Relaxed structures from a DFT study of these cases:
- a 2-atom Cu cluster on TiN(111), with a full layer of O in the places of the next N, and H on one O in three
- a single Cu adatom on TiN(111), with a full layer of O in the places of the next N, and H on one O in three
- a 3-atom Cu cluster on TiN(111), with a full layer of O in the places of the next N, and H on one O in three
- a 4-atom Cu cluster on TiN(111), with a full layer of O in the places of the next N, and H on one O in three
- a 5-atom Cu cluster on TiN(111), with a full layer of O in the places of the next N, and H on one O in three
- a 6-atom Cu cluster on TiN(111), with a full layer of O in the places of the next N, and H on one O in three

They can include metastable forms and reference structures, such as a clean host or a free molecule. Learned potentials proposed many of the starting structures, and made any amorphous part.

A slab (Cu2H4N36O24Ti48), relaxed in r2SCAN+rVV10 with the first 48 atoms held:
114
Lattice="10.3475 0 0 -5.1737 8.9612 0 0 0 28.8" pbc="T T F"
O 4.307 1.491 2
O 9.481 1.491 2
O 1.72 2.984 2
O 6.894 2.984 2
O -0.866 4.478 2
O 4.307 4.478 2
O 1.72 5.971 2
O 6.894 5.971 2
O -0.866 7.465 2
O 4.307 7.465 2
O -3.454 8.958 2
O 1.72 8.958 2
Ti 0.858 1.491 2.95
Ti 6.032 1.491 2.95
Ti 3.445 2.984 2.95
Ti 8.618 2.984 2.95
Ti 0.858 4.478 2.95
Ti 6.032 4.478 2.95
Ti -1.729 5.971 2.95
Ti 3.445 5.971 2.95
Ti 0.858 7.465 2.95
Ti 6.031 7.465 2.95
Ti -1.729 8.958 2.95
Ti 3.445 8.958 2.95
N 2.583 1.491 4.17
N 7.756 1.491 4.17
N -0.004 2.984 4.17
N 5.17 2.984 4.17
N 2.583 4.478 4.17
N 7.756 4.478 4.17
N -0.004 5.971 4.17
N 5.17 5.971 4.17
N -2.591 7.465 4.17
N 2.583 7.465 4.17
N -0.004 8.958 4.17
N 5.17 8.958 4.17
Ti 4.307 1.491 5.389
Ti 9.481 1.491 5.389
Ti 1.72 2.984 5.389
Ti 6.894 2.984 5.389
Ti -0.866 4.478 5.389
Ti 4.307 4.478 5.389
Ti 1.72 5.971 5.389
Ti 6.894 5.971 5.389
Ti -0.866 7.465 5.389
Ti 4.307 7.465 5.389
Ti -3.454 8.958 5.389
Ti 1.72 8.958 5.389
N 0.856 1.494 6.613
N 6.03 1.493 6.614
N 3.447 2.985 6.613
N 8.622 2.983 6.613
N 0.856 4.475 6.614
N 6.032 4.474 6.614
N -1.729 5.973 6.613
N 3.444 5.974 6.613
N 0.861 7.464 6.613
N 6.036 7.465 6.613
N -1.731 8.957 6.614
N 3.444 8.956 6.613
Ti 2.582 1.492 7.838
Ti 7.755 1.49 7.837
Ti 5.168 2.984 7.847
Ti 2.581 4.481 7.837
Ti 7.76 4.478 7.838
Ti -0.004 5.973 7.838
Ti 5.171 5.972 7.835
Ti -2.588 7.463 7.85
Ti 2.582 7.464 7.85
Ti -0.005 8.955 7.837
Ti 5.171 8.958 7.834
Ti -0.005 2.986 7.853
N -0.86 1.5 9.07
N 4.314 1.503 9.069
N 1.711 2.979 9.065
N 6.885 2.984 9.07
N -0.864 4.467 9.067
N 4.314 4.466 9.069
N -3.45 5.982 9.064
N 1.727 5.981 9.068
N -0.878 7.468 9.067
N 4.295 7.464 9.067
N -3.449 8.95 9.07
N 1.727 8.95 9.066
Ti 0.899 4.516 10.228
Ti -1.707 5.911 10.231
Ti 0.791 7.48 10.236
Ti 5.952 7.465 10.25
Ti 3.485 0.066 10.25
Ti 8.659 0.064 10.251
Ti 0.892 1.426 10.268
Ti 6.07 1.422 10.254
Ti 3.363 2.987 10.258
Ti 8.547 2.983 10.267
Ti 6.075 4.545 10.253
Ti 3.483 5.9 10.252
O 5.168 -0.001 11.267
O 2.585 1.49 11.266
O 7.753 1.487 11.264
O 2.587 4.482 11.266
O 7.76 4.478 11.267
O -0.011 5.998 11.322
O 5.17 5.971 11.264
O 5.169 8.952 11.266
O -0.01 2.961 11.375
O 5.17 2.985 11.384
O -2.594 7.465 11.383
O 2.584 7.463 11.385
H 5.168 2.99 12.348
H -2.594 7.453 12.346
H 2.588 7.464 12.349
H 0.024 3.095 12.365
Cu 0.108 5.248 13.031
Cu 0.224 3.767 14.657

A slab (Cu2H4N36O24Ti48), relaxed in r2SCAN+rVV10 with the first 48 atoms held:
114
Lattice="10.3475 0 0 -5.1737 8.9612 0 0 0 28.8" pbc="T T F"
O 4.307 1.491 2
O 9.481 1.491 2
O 1.72 2.984 2
O 6.894 2.984 2
O -0.866 4.478 2
O 4.307 4.478 2
O 1.72 5.971 2
O 6.894 5.971 2
O -0.866 7.465 2
O 4.307 7.465 2
O -3.454 8.958 2
O 1.72 8.958 2
Ti 0.858 1.491 2.95
Ti 6.032 1.491 2.95
Ti 3.445 2.984 2.95
Ti 8.618 2.984 2.95
Ti 0.858 4.478 2.95
Ti 6.032 4.478 2.95
Ti -1.729 5.971 2.95
Ti 3.445 5.971 2.95
Ti 0.858 7.465 2.95
Ti 6.031 7.465 2.95
Ti -1.729 8.958 2.95
Ti 3.445 8.958 2.95
N 2.583 1.491 4.17
N 7.756 1.491 4.17
N -0.004 2.984 4.17
N 5.17 2.984 4.17
N 2.583 4.478 4.17
N 7.756 4.478 4.17
N -0.004 5.971 4.17
N 5.17 5.971 4.17
N -2.591 7.465 4.17
N 2.583 7.465 4.17
N -0.004 8.958 4.17
N 5.17 8.958 4.17
Ti 4.307 1.491 5.389
Ti 9.481 1.491 5.389
Ti 1.72 2.984 5.389
Ti 6.894 2.984 5.389
Ti -0.866 4.478 5.389
Ti 4.307 4.478 5.389
Ti 1.72 5.971 5.389
Ti 6.894 5.971 5.389
Ti -0.866 7.465 5.389
Ti 4.307 7.465 5.389
Ti -3.454 8.958 5.389
Ti 1.72 8.958 5.389
N 0.856 1.494 6.613
N 6.029 1.493 6.613
N 3.449 2.984 6.613
N 8.621 2.985 6.613
N 0.858 4.474 6.614
N 6.031 4.474 6.614
N -1.731 5.974 6.613
N 3.444 5.974 6.613
N 0.861 7.464 6.614
N 6.035 7.466 6.613
N -1.731 8.955 6.613
N 3.442 8.956 6.614
Ti 2.581 1.491 7.834
Ti 7.755 1.493 7.838
Ti 2.584 4.477 7.838
Ti 7.758 4.479 7.838
Ti -0.006 5.969 7.837
Ti 5.173 5.971 7.837
Ti -2.591 7.464 7.85
Ti 2.583 7.463 7.848
Ti -0.004 8.957 7.837
Ti 5.169 8.959 7.835
Ti -0.008 2.985 7.85
Ti 5.171 2.984 7.853
N -0.859 1.498 9.064
N 4.312 1.501 9.07
N 1.71 2.984 9.069
N 6.884 2.981 9.067
N -0.859 4.469 9.067
N 4.308 4.467 9.065
N -3.448 5.981 9.068
N 1.727 5.982 9.069
N -0.877 7.467 9.065
N 4.294 7.465 9.069
N -3.448 8.947 9.067
N 1.725 8.949 9.07
Ti 0.898 1.421 10.25
Ti 8.555 2.972 10.232
Ti 6.045 4.532 10.229
Ti -1.682 5.921 10.236
Ti 3.482 0.065 10.251
Ti 8.655 0.068 10.253
Ti 6.067 1.427 10.267
Ti 3.371 2.981 10.268
Ti 0.898 4.547 10.251
Ti 3.489 5.901 10.258
Ti 0.779 7.463 10.254
Ti 5.951 7.462 10.253
O 2.577 1.487 11.266
O 7.754 1.493 11.267
O -2.565 4.485 11.32
O 2.581 4.479 11.266
O -0.002 5.971 11.268
O 5.171 5.976 11.266
O -0.006 8.954 11.264
O 5.169 8.958 11.265
O -0.003 2.981 11.383
O 5.153 2.968 11.374
O -2.593 7.465 11.385
O 2.583 7.465 11.385
H -0.008 2.974 12.347
H -2.593 7.472 12.349
H 2.588 7.467 12.348
H 5.251 3.061 12.364
Cu 7.083 4.216 13.035
Cu 5.732 3.589 14.658

A slab (Cu2H4N36O24Ti48), relaxed in RPBE with the first 48 atoms held:
114
Lattice="10.3475 0 0 -5.1737 8.9612 0 0 0 28.8" pbc="T T F"
O 4.307 1.491 2
O 9.481 1.491 2
O 1.72 2.984 2
O 6.894 2.984 2
O -0.866 4.478 2
O 4.307 4.478 2
O 1.72 5.971 2
O 6.894 5.971 2
O -0.866 7.465 2
O 4.307 7.465 2
O -3.454 8.958 2
O 1.72 8.958 2
Ti 0.858 1.491 2.95
Ti 6.032 1.491 2.95
Ti 3.445 2.984 2.95
Ti 8.619 2.984 2.95
Ti 0.858 4.478 2.95
Ti 6.032 4.478 2.95
Ti -1.729 5.971 2.95
Ti 3.445 5.971 2.95
Ti 0.858 7.465 2.95
Ti 6.031 7.465 2.95
Ti -1.729 8.958 2.95
Ti 3.445 8.958 2.95
N 2.583 1.491 4.17
N 7.756 1.491 4.17
N -0.004 2.984 4.17
N 5.17 2.984 4.17
N 2.583 4.478 4.17
N 7.756 4.478 4.17
N -0.004 5.971 4.17
N 5.17 5.971 4.17
N -2.591 7.465 4.17
N 2.583 7.465 4.17
N -0.004 8.958 4.17
N 5.17 8.958 4.17
Ti 4.307 1.491 5.389
Ti 9.481 1.491 5.389
Ti 1.72 2.984 5.389
Ti 6.894 2.984 5.389
Ti -0.866 4.478 5.389
Ti 4.307 4.478 5.389
Ti 1.72 5.971 5.389
Ti 6.894 5.971 5.389
Ti -0.866 7.465 5.389
Ti 4.307 7.465 5.389
Ti -3.454 8.958 5.389
Ti 1.72 8.958 5.389
N 0.856 1.492 6.646
N 6.03 1.494 6.646
N 3.449 2.984 6.646
N 8.621 2.986 6.646
N 0.857 4.475 6.646
N 6.031 4.476 6.648
N -1.731 5.974 6.645
N 3.445 5.974 6.646
N 0.86 7.464 6.646
N 6.035 7.464 6.645
N -1.731 8.955 6.646
N 3.443 8.956 6.646
Ti 5.17 0.002 7.89
Ti 2.586 1.494 7.89
Ti 7.757 1.492 7.892
Ti -0.006 2.983 7.901
Ti 5.17 2.985 7.907
Ti 2.583 4.479 7.892
Ti 7.756 4.481 7.894
Ti -0.006 5.969 7.89
Ti 5.173 5.973 7.893
Ti -2.595 7.459 7.911
Ti 2.582 7.463 7.9
Ti 5.169 8.955 7.89
N -0.861 1.501 9.14
N 4.312 1.5 9.147
N 1.712 2.983 9.143
N 6.885 2.981 9.14
N -0.857 4.466 9.14
N 4.309 4.469 9.14
N -3.448 5.981 9.143
N 1.727 5.981 9.14
N -0.879 7.466 9.14
N 4.292 7.467 9.14
N -3.446 8.948 9.14
N 1.724 8.95 9.143
Ti 8.655 0.068 10.344
Ti 0.895 1.417 10.34
Ti 8.55 2.98 10.336
Ti 0.902 4.544 10.344
Ti 6.063 4.532 10.314
Ti -1.689 5.91 10.335
Ti 3.476 5.91 10.336
Ti 0.776 7.46 10.34
Ti 5.959 7.468 10.335
Ti 3.485 0.066 10.351
Ti 6.068 1.423 10.353
Ti 3.368 2.981 10.353
O 2.579 1.49 11.391
O 7.757 1.492 11.395
O 2.583 4.479 11.395
O -0.003 5.968 11.392
O -0.003 8.955 11.391
O 5.166 8.958 11.392
O 0.006 2.978 11.517
O 5.171 2.987 11.513
O -2.571 4.468 11.466
O 5.151 5.984 11.466
O -2.594 7.46 11.51
O 2.573 7.47 11.517
H 0.04 2.956 12.486
H 5.235 3.098 12.482
H -2.641 7.379 12.481
H 2.536 7.489 12.486
Cu 7.441 4.615 13.462
Cu 5.447 5.766 13.462

A slab (Cu2H4N36O24Ti48), relaxed in PBEsol with the first 48 atoms held:
114
Lattice="10.3475 0 0 -5.1737 8.9612 0 0 0 28.8" pbc="T T F"
O 4.307 1.491 2
O 9.481 1.491 2
O 1.72 2.984 2
O 6.894 2.984 2
O -0.866 4.478 2
O 4.307 4.478 2
O 1.72 5.971 2
O 6.894 5.971 2
O -0.866 7.465 2
O 4.307 7.465 2
O -3.454 8.958 2
O 1.72 8.958 2
Ti 0.858 1.491 2.95
Ti 6.032 1.491 2.95
Ti 3.445 2.984 2.95
Ti 8.619 2.984 2.95
Ti 0.858 4.478 2.95
Ti 6.032 4.478 2.95
Ti -1.729 5.971 2.95
Ti 3.445 5.971 2.95
Ti 0.858 7.465 2.95
Ti 6.031 7.465 2.95
Ti -1.729 8.958 2.95
Ti 3.445 8.958 2.95
N 2.583 1.491 4.17
N 7.756 1.491 4.17
N -0.004 2.984 4.17
N 5.17 2.984 4.17
N 2.583 4.478 4.17
N 7.756 4.478 4.17
N -0.004 5.971 4.17
N 5.17 5.971 4.17
N -2.591 7.465 4.17
N 2.583 7.465 4.17
N -0.004 8.958 4.17
N 5.17 8.958 4.17
Ti 4.307 1.491 5.389
Ti 9.481 1.491 5.389
Ti 1.72 2.984 5.389
Ti 6.894 2.984 5.389
Ti -0.866 4.478 5.389
Ti 4.307 4.478 5.389
Ti 1.72 5.971 5.389
Ti 6.894 5.971 5.389
Ti -0.866 7.465 5.389
Ti 4.307 7.465 5.389
Ti -3.454 8.958 5.389
Ti 1.72 8.958 5.389
N 0.857 1.493 6.601
N 6.029 1.494 6.602
N 3.449 2.983 6.602
N 8.622 2.985 6.601
N 0.858 4.474 6.601
N 6.03 4.475 6.603
N -1.731 5.974 6.6
N 3.444 5.975 6.601
N 0.86 7.465 6.6
N 6.036 7.464 6.6
N -1.731 8.955 6.602
N 3.442 8.957 6.601
Ti 5.17 0.001 7.815
Ti 2.586 1.492 7.815
Ti 7.755 1.493 7.814
Ti -0.004 2.982 7.831
Ti 5.17 2.985 7.839
Ti 2.585 4.478 7.814
Ti 7.756 4.48 7.815
Ti -0.006 5.97 7.811
Ti 5.172 5.972 7.815
Ti -2.595 7.458 7.842
Ti 2.581 7.464 7.831
Ti 5.169 8.957 7.811
N -0.86 1.499 9.031
N 4.312 1.499 9.043
N 1.713 2.983 9.037
N 6.885 2.981 9.033
N -0.856 4.466 9.03
N 4.309 4.468 9.033
N -3.448 5.981 9.034
N 1.725 5.981 9.032
N -0.879 7.467 9.034
N 4.292 7.469 9.03
N -3.445 8.948 9.034
N 1.723 8.951 9.037
Ti 3.485 0.066 10.222
Ti 8.656 0.069 10.207
Ti 0.896 1.415 10.206
Ti 6.069 1.422 10.222
Ti 3.367 2.981 10.222
Ti 8.551 2.974 10.195
Ti 0.902 4.546 10.207
Ti 6.062 4.531 10.171
Ti -1.684 5.911 10.195
Ti 3.47 5.908 10.195
Ti 0.773 7.46 10.206
Ti 5.957 7.473 10.195
O 2.578 1.49 11.228
O 7.758 1.492 11.23
O 2.582 4.48 11.23
O -0.003 5.967 11.227
O -0.002 8.954 11.228
O 5.165 8.957 11.227
O 0.003 2.979 11.334
O 5.175 2.993 11.337
O -2.558 4.463 11.288
O 5.14 5.993 11.288
O -2.6 7.449 11.333
O 2.575 7.469 11.334
H 0.022 2.965 12.306
H 5.263 3.146 12.307
H -2.669 7.33 12.305
H 2.552 7.478 12.306
Cu 7.405 4.618 13.154
Cu 5.466 5.737 13.155

A slab (Cu2H4N36O24Ti48), relaxed in RPBE with the first 48 atoms held:
114
Lattice="10.3475 0 0 -5.1737 8.9612 0 0 0 28.8" pbc="T T F"
O 4.307 1.491 2
O 9.481 1.491 2
O 1.72 2.984 2
O 6.894 2.984 2
O -0.866 4.478 2
O 4.307 4.478 2
O 1.72 5.971 2
O 6.894 5.971 2
O -0.866 7.465 2
O 4.307 7.465 2
O -3.454 8.958 2
O 1.72 8.958 2
Ti 0.858 1.491 2.95
Ti 6.032 1.491 2.95
Ti 3.445 2.984 2.95
Ti 8.619 2.984 2.95
Ti 0.858 4.478 2.95
Ti 6.032 4.478 2.95
Ti -1.729 5.971 2.95
Ti 3.445 5.971 2.95
Ti 0.858 7.465 2.95
Ti 6.031 7.465 2.95
Ti -1.729 8.958 2.95
Ti 3.445 8.958 2.95
N 2.583 1.491 4.17
N 7.756 1.491 4.17
N -0.004 2.984 4.17
N 5.17 2.984 4.17
N 2.583 4.478 4.17
N 7.756 4.478 4.17
N -0.004 5.971 4.17
N 5.17 5.971 4.17
N -2.591 7.465 4.17
N 2.583 7.465 4.17
N -0.004 8.958 4.17
N 5.17 8.958 4.17
Ti 4.307 1.491 5.389
Ti 9.481 1.491 5.389
Ti 1.72 2.984 5.389
Ti 6.894 2.984 5.389
Ti -0.866 4.478 5.389
Ti 4.307 4.478 5.389
Ti 1.72 5.971 5.389
Ti 6.894 5.971 5.389
Ti -0.866 7.465 5.389
Ti 4.307 7.465 5.389
Ti -3.454 8.958 5.389
Ti 1.72 8.958 5.389
N 0.856 1.495 6.645
N 6.03 1.492 6.646
N 3.447 2.985 6.646
N 8.622 2.984 6.646
N 0.856 4.476 6.646
N 6.032 4.475 6.646
N -1.729 5.974 6.646
N 3.444 5.974 6.645
N 0.861 7.464 6.646
N 6.036 7.465 6.645
N -1.731 8.956 6.646
N 3.443 8.955 6.645
Ti 2.583 1.492 7.89
Ti 7.757 1.491 7.889
Ti -0.005 2.986 7.903
Ti 5.169 2.983 7.898
Ti 2.581 4.481 7.892
Ti 7.76 4.478 7.893
Ti -0.004 5.973 7.894
Ti 5.17 5.972 7.888
Ti -2.588 7.463 7.903
Ti 2.581 7.463 7.902
Ti -0.005 8.955 7.894
Ti 5.17 8.959 7.888
N -0.86 1.502 9.143
N 4.314 1.502 9.143
N 1.711 2.981 9.14
N 6.883 2.983 9.142
N -0.863 4.468 9.143
N 4.314 4.467 9.141
N -3.449 5.981 9.139
N 1.727 5.982 9.143
N -0.877 7.465 9.145
N 4.296 7.464 9.139
N 1.726 8.948 9.141
N -3.448 8.95 9.142
Ti 3.485 0.065 10.343
Ti 8.659 0.064 10.341
Ti 6.07 1.421 10.347
Ti 3.366 2.986 10.348
Ti 0.899 4.526 10.325
Ti 6.074 4.546 10.345
Ti -1.702 5.91 10.331
Ti 3.485 5.902 10.344
Ti 0.789 7.473 10.337
Ti 5.953 7.466 10.34
Ti 0.895 1.423 10.354
Ti 8.542 2.983 10.351
O 2.584 1.492 11.389
O 7.755 1.489 11.388
O 2.588 4.48 11.385
O 7.756 4.475 11.387
O 5.17 5.972 11.387
O -0.005 8.96 11.391
O 5.169 8.955 11.389
O -0.007 2.976 11.514
O 5.17 2.985 11.517
O -0.006 5.974 11.468
O -2.598 7.469 11.513
O 2.589 7.468 11.514
H 5.171 2.988 12.486
H -0.001 3.068 12.49
H -2.617 7.476 12.483
H 2.607 7.481 12.483
Cu 0.006 5.516 13.355
Cu 0 4.548 15.402

A slab (Cu2H4N36O24Ti48), relaxed in PBEsol with the first 48 atoms held:
114
Lattice="10.3475 0 0 -5.1737 8.9612 0 0 0 28.8" pbc="T T F"
O 4.307 1.491 2
O 9.481 1.491 2
O 1.72 2.984 2
O 6.894 2.984 2
O -0.866 4.478 2
O 4.307 4.478 2
O 1.72 5.971 2
O 6.894 5.971 2
O -0.866 7.465 2
O 4.307 7.465 2
O -3.454 8.958 2
O 1.72 8.958 2
Ti 0.858 1.491 2.95
Ti 6.032 1.491 2.95
Ti 3.445 2.984 2.95
Ti 8.619 2.984 2.95
Ti 0.858 4.478 2.95
Ti 6.032 4.478 2.95
Ti -1.729 5.971 2.95
Ti 3.445 5.971 2.95
Ti 0.858 7.465 2.95
Ti 6.031 7.465 2.95
Ti -1.729 8.958 2.95
Ti 3.445 8.958 2.95
N 2.583 1.491 4.17
N 7.756 1.491 4.17
N -0.004 2.984 4.17
N 5.17 2.984 4.17
N 2.583 4.478 4.17
N 7.756 4.478 4.17
N -0.004 5.971 4.17
N 5.17 5.971 4.17
N -2.591 7.465 4.17
N 2.583 7.465 4.17
N -0.004 8.958 4.17
N 5.17 8.958 4.17
Ti 4.307 1.491 5.389
Ti 9.481 1.491 5.389
Ti 1.72 2.984 5.389
Ti 6.894 2.984 5.389
Ti -0.866 4.478 5.389
Ti 4.307 4.478 5.389
Ti 1.72 5.971 5.389
Ti 6.894 5.971 5.389
Ti -0.866 7.465 5.389
Ti 4.307 7.465 5.389
Ti -3.454 8.958 5.389
Ti 1.72 8.958 5.389
N 0.856 1.495 6.6
N 6.03 1.493 6.6
N 3.447 2.985 6.6
N 8.622 2.983 6.6
N 0.856 4.476 6.601
N 6.032 4.474 6.601
N -1.729 5.974 6.6
N 3.444 5.974 6.6
N 0.861 7.464 6.6
N 6.036 7.465 6.6
N -1.731 8.957 6.601
N 3.443 8.955 6.6
Ti 2.582 1.492 7.814
Ti 7.755 1.491 7.813
Ti -0.005 2.986 7.835
Ti 5.168 2.984 7.828
Ti 2.581 4.481 7.814
Ti 7.76 4.478 7.814
Ti -0.004 5.973 7.817
Ti 5.171 5.971 7.811
Ti -2.588 7.463 7.832
Ti 2.582 7.464 7.831
Ti -0.005 8.956 7.812
Ti 5.171 8.958 7.81
N -0.86 1.5 9.036
N 4.313 1.503 9.034
N 1.71 2.98 9.032
N 6.885 2.984 9.035
N -0.863 4.468 9.035
N 4.314 4.467 9.034
N -3.45 5.981 9.03
N 1.726 5.98 9.036
N -0.877 7.468 9.034
N 4.295 7.464 9.033
N -3.449 8.95 9.036
N 1.727 8.95 9.031
Ti 3.486 0.068 10.205
Ti 8.661 0.066 10.207
Ti 0.893 1.425 10.225
Ti 6.072 1.42 10.208
Ti 3.361 2.987 10.213
Ti 8.547 2.984 10.223
Ti 0.9 4.516 10.19
Ti 6.077 4.547 10.208
Ti -1.707 5.909 10.189
Ti 3.484 5.898 10.207
Ti 0.789 7.481 10.193
Ti 5.949 7.465 10.205
O 5.169 0.001 11.225
O 2.586 1.49 11.224
O 7.753 1.488 11.222
O 2.589 4.48 11.225
O 7.758 4.477 11.225
O 5.17 5.971 11.222
O 5.169 8.951 11.224
O -0.012 2.957 11.329
O 5.17 2.985 11.333
O -0.012 6.004 11.288
O -2.595 7.466 11.332
O 2.584 7.464 11.334
H 5.17 2.987 12.306
H 0.023 3.116 12.334
H -2.595 7.453 12.305
H 2.583 7.462 12.307
Cu 0.12 5.215 12.966
Cu 0.218 3.727 14.589

A slab (Cu3H4N36O24Ti48), relaxed in r2SCAN+rVV10 with the first 48 atoms held:
115
Lattice="10.3475 0 0 -5.1737 8.9612 0 0 0 28.8" pbc="T T F"
O 4.307 1.491 2
O 9.481 1.491 2
O 1.72 2.984 2
O 6.894 2.984 2
O -0.866 4.478 2
O 4.307 4.478 2
O 1.72 5.971 2
O 6.894 5.971 2
O -0.866 7.465 2
O 4.307 7.465 2
O -3.454 8.958 2
O 1.72 8.958 2
Ti 0.858 1.491 2.95
Ti 6.032 1.491 2.95
Ti 3.445 2.984 2.95
Ti 8.618 2.984 2.95
Ti 0.858 4.478 2.95
Ti 6.032 4.478 2.95
Ti -1.729 5.971 2.95
Ti 3.445 5.971 2.95
Ti 0.858 7.465 2.95
Ti 6.031 7.465 2.95
Ti -1.729 8.958 2.95
Ti 3.445 8.958 2.95
N 2.583 1.491 4.17
N 7.756 1.491 4.17
N -0.004 2.984 4.17
N 5.17 2.984 4.17
N 2.583 4.478 4.17
N 7.756 4.478 4.17
N -0.004 5.971 4.17
N 5.17 5.971 4.17
N -2.591 7.465 4.17
N 2.583 7.465 4.17
N -0.004 8.958 4.17
N 5.17 8.958 4.17
Ti 4.307 1.491 5.389
Ti 9.481 1.491 5.389
Ti 1.72 2.984 5.389
Ti 6.894 2.984 5.389
Ti -0.866 4.478 5.389
Ti 4.307 4.478 5.389
Ti 1.72 5.971 5.389
Ti 6.894 5.971 5.389
Ti -0.866 7.465 5.389
Ti 4.307 7.465 5.389
Ti -3.454 8.958 5.389
Ti 1.72 8.958 5.389
N 3.443 0.001 6.615
N 0.854 1.5 6.62
N 6.036 1.49 6.615
N -1.718 2.983 6.62
N 3.446 2.982 6.617
N 0.852 4.469 6.62
N 6.035 4.472 6.609
N -1.727 5.973 6.617
N 3.438 5.971 6.609
N -4.313 7.471 6.609
N 0.856 7.462 6.615
N 3.442 8.959 6.617
Ti -0.002 0.004 7.833
Ti 5.173 2.978 7.848
Ti 2.575 4.476 7.833
Ti 7.761 4.472 7.834
Ti 5.17 5.971 7.814
Ti -2.588 7.47 7.848
Ti 2.576 7.464 7.848
Ti -0.004 8.958 7.827
Ti 2.571 1.492 7.862
Ti 7.763 1.499 7.862
Ti -0.004 2.984 7.896
Ti 0 5.96 7.862
N 4.299 4.456 9.04
N -3.431 5.975 9.04
N 4.293 7.483 9.04
N 1.731 0.002 9.063
N -0.858 1.503 9.097
N 4.315 1.502 9.072
N 1.705 2.986 9.097
N 6.893 2.973 9.063
N -0.86 4.464 9.097
N 1.711 5.978 9.063
N -0.88 7.466 9.072
N 1.726 8.946 9.072
Ti 6.074 4.505 10.166
Ti 3.448 5.921 10.166
Ti 5.987 7.488 10.166
Ti 3.488 0.072 10.254
Ti 8.66 0.067 10.269
Ti 0.888 1.412 10.28
Ti 6.075 1.417 10.254
Ti 3.363 2.985 10.269
Ti 8.536 2.997 10.281
Ti 0.911 4.543 10.28
Ti -1.688 5.901 10.269
Ti 0.772 7.465 10.254
O 5.169 5.972 11.136
O 2.589 1.488 11.288
O 7.751 1.487 11.288
O -0.005 5.978 11.288
O -0.004 8.958 11.271
O -0.004 2.984 11.419
O 5.174 2.97 11.372
O 2.678 4.519 11.404
O 7.673 4.54 11.404
O -2.582 7.476 11.372
O 2.569 7.467 11.372
O 5.158 8.855 11.404
H 5.206 2.984 12.34
H 2.565 7.434 12.34
H -2.608 7.496 12.34
H -0.003 2.985 12.382
Cu 3.964 5.266 12.928
Cu 6.387 5.273 12.927
Cu 5.168 7.367 12.929

A slab (Cu3H4N36O24Ti48), relaxed in r2SCAN+rVV10 with the first 48 atoms held:
115
Lattice="10.3475 0 0 -5.1737 8.9612 0 0 0 28.8" pbc="T T F"
O 4.307 1.491 2
O 9.481 1.491 2
O 1.72 2.984 2
O 6.894 2.984 2
O -0.866 4.478 2
O 4.307 4.478 2
O 1.72 5.971 2
O 6.894 5.971 2
O -0.866 7.465 2
O 4.307 7.465 2
O -3.454 8.958 2
O 1.72 8.958 2
Ti 0.858 1.491 2.95
Ti 6.032 1.491 2.95
Ti 3.445 2.984 2.95
Ti 8.618 2.984 2.95
Ti 0.858 4.478 2.95
Ti 6.032 4.478 2.95
Ti -1.729 5.971 2.95
Ti 3.445 5.971 2.95
Ti 0.858 7.465 2.95
Ti 6.031 7.465 2.95
Ti -1.729 8.958 2.95
Ti 3.445 8.958 2.95
N 2.583 1.491 4.17
N 7.756 1.491 4.17
N -0.004 2.984 4.17
N 5.17 2.984 4.17
N 2.583 4.478 4.17
N 7.756 4.478 4.17
N -0.004 5.971 4.17
N 5.17 5.971 4.17
N -2.591 7.465 4.17
N 2.583 7.465 4.17
N -0.004 8.958 4.17
N 5.17 8.958 4.17
Ti 4.307 1.491 5.389
Ti 9.481 1.491 5.389
Ti 1.72 2.984 5.389
Ti 6.894 2.984 5.389
Ti -0.866 4.478 5.389
Ti 4.307 4.478 5.389
Ti 1.72 5.971 5.389
Ti 6.894 5.971 5.389
Ti -0.866 7.465 5.389
Ti 4.307 7.465 5.389
Ti -3.454 8.958 5.389
Ti 1.72 8.958 5.389
N 0.859 1.493 6.617
N 6.033 1.492 6.616
N 3.447 2.983 6.615
N 8.621 2.982 6.616
N 0.854 4.473 6.613
N 6.029 4.474 6.613
N -1.732 5.973 6.615
N 3.442 5.974 6.614
N 0.86 7.465 6.613
N 6.033 7.467 6.615
N -1.729 8.956 6.615
N 3.445 8.956 6.617
Ti 5.171 0 7.846
Ti 10.344 0.003 7.849
Ti 2.585 1.488 7.843
Ti 7.758 1.487 7.844
Ti 2.577 4.476 7.838
Ti 7.753 4.476 7.839
Ti -0.004 5.969 7.835
Ti 5.172 5.97 7.834
Ti -0.006 2.98 7.86
Ti 5.169 2.978 7.862
Ti -2.595 7.467 7.854
Ti 2.581 7.469 7.857
N -0.861 1.501 9.073
N 4.306 1.499 9.063
N 1.705 2.985 9.07
N 6.885 2.989 9.066
N -0.861 4.469 9.067
N 4.316 4.475 9.062
N -3.449 5.984 9.071
N 1.728 5.976 9.064
N -0.878 7.456 9.062
N 4.296 7.465 9.07
N -3.451 8.949 9.072
N 1.731 8.945 9.069
Ti 3.475 0.043 10.22
Ti 8.662 0.056 10.249
Ti 0.88 1.428 10.247
Ti 6.053 1.435 10.204
Ti 3.377 3.004 10.224
Ti 8.549 2.995 10.239
Ti 0.791 7.445 10.229
Ti 0.898 4.55 10.254
Ti 6.074 4.554 10.255
Ti -1.692 5.899 10.255
Ti 3.482 5.897 10.252
Ti 5.947 7.469 10.257
O 2.58 4.476 11.276
O 7.753 4.478 11.28
O -0.006 5.97 11.277
O 5.168 5.974 11.271
O -0.003 8.914 11.302
O 5.171 8.96 11.284
O 2.58 1.509 11.362
O 7.766 1.504 11.369
O -0.006 2.993 11.389
O 5.169 3.005 11.359
O -2.593 7.464 11.389
O 2.586 7.464 11.387
H 5.168 2.918 12.333
H -0.008 3.015 12.352
H -2.606 7.47 12.353
H 2.602 7.454 12.352
Cu 3.365 1.496 13.078
Cu 6.98 1.513 13.083
Cu 5.18 0.16 13.299
